Relaxed crystal structures

Sm(OH)3 (P63/m), relaxed in r2SCAN+rVV10:
{"group": "P6_3/m", "cell": {"a": 6.325, "c": 3.64}, "sites": [["Sm", "2c", "1/3", "2/3", 0.25], ["O", "6h", 0.3918, 0.082, 0.25], ["H", "6h", 0.2737, 0.1358, 0.25]]}

Ba2SmSbO6 (Fm-3m), relaxed in r2SCAN+rVV10:
{"group": "Fm-3m", "cell": {"a": 8.509}, "sites": [["Ba", "8c", 0.25, 0.25, 0.25], ["Sm", "4a", 0, 0, 0], ["Sb", "4b", 0.5, 0.5, 0.5], ["O", "24e", 0.2668, 0, 0]]}

SmBi3S6 (P21/m), relaxed in r2SCAN+rVV10:
{"group": "P2_1/m", "cell": {"a": 11.587, "b": 3.968, "c": 11.449, "beta": 105.51}, "sites": [["Sm", "2e", 0.1872, 0.25, 0.0389], ["Bi", "2e", 0.3339, 0.25, 0.4281], ["Bi", "2e", 0.5905, 0.25, 0.1548], ["Bi", "2e", 0.985, 0.25, 0.6922], ["S", "2e", 0.1172, 0.25, 0.4688], ["S", "2e", 0.2533, 0.25, 0.806], ["S", "2e", 0.5908, 0.25, 0.4131], ["S", "2e", 0.6162, 0.25, 0.9311], ["S", "2e", 0.7865, 0.25, 0.7648], ["S", "2e", 0.9612, 0.25, 0.1078]]}

LiSm2GaO (P4/mmm), relaxed in r2SCAN+rVV10:
{"group": "P4/mmm", "cell": {"a": 4.843, "c": 4.04}, "sites": [["Li", "1a", 0, 0, 0], ["Sm", "2e", 0, 0.5, 0.5], ["Ga", "1c", 0.5, 0.5, 0], ["O", "1b", 0, 0, 0.5]]}

Sm2PbTe (I41/amd), relaxed in r2SCAN+rVV10:
{"group": "I4_1/amd", "origin": 2, "cell": {"a": 6.298, "c": 12.644}, "sites": [["Sm", "8e", 0, 0.25, 0.1225], ["Pb", "4a", 0, 0.75, 0.125], ["Te", "4b", 0, 0.25, 0.375]]}

Sm3WO6Cl3 (P63/m), relaxed in r2SCAN+rVV10:
{"group": "P6_3/m", "cell": {"a": 9.15, "c": 5.285}, "sites": [["Sm", "6h", 0.4048, 0.0908, 0.25], ["W", "2c", "1/3", "2/3", 0.25], ["O", "12i", 0.1592, 0.5227, 0.0165], ["Cl", "6h", 0.0488, 0.8088, 0.25]]}

SmBi3S6 (P21/m), relaxed in r2SCAN+rVV10:
{"group": "P2_1/m", "cell": {"a": 11.066, "b": 3.952, "c": 10.96, "beta": 91.69}, "sites": [["Sm", "2e", 0.6823, 0.75, 0.5128], ["Bi", "2e", 0.5267, 0.25, 0.1814], ["Bi", "2e", -0.0183, 0.25, 0.3167], ["Bi", "2e", 0.1739, 0.75, 0.0495], ["S", "2e", 0.6289, 0.75, 0.0534], ["S", "2e", 0.7216, 0.25, 0.328], ["S", "2e", 0.4576, 0.75, 0.3718], ["S", "2e", 0.1174, 0.75, 0.4424], ["S", "2e", 0.2174, 0.25, 0.2128], ["S", "2e", 0.9482, 0.75, 0.1262]]}

Sm3WO6Cl3 (P63/m), relaxed in PBE0:
{"group": "P6_3/m", "cell": {"a": 9.19, "c": 5.301}, "sites": [["Sm", "6h", 0.4059, 0.0897, 0.25], ["W", "2c", "1/3", "2/3", 0.25], ["O", "12i", 0.1601, 0.5243, 0.0183], ["Cl", "6h", 0.0478, 0.8071, 0.25]]}
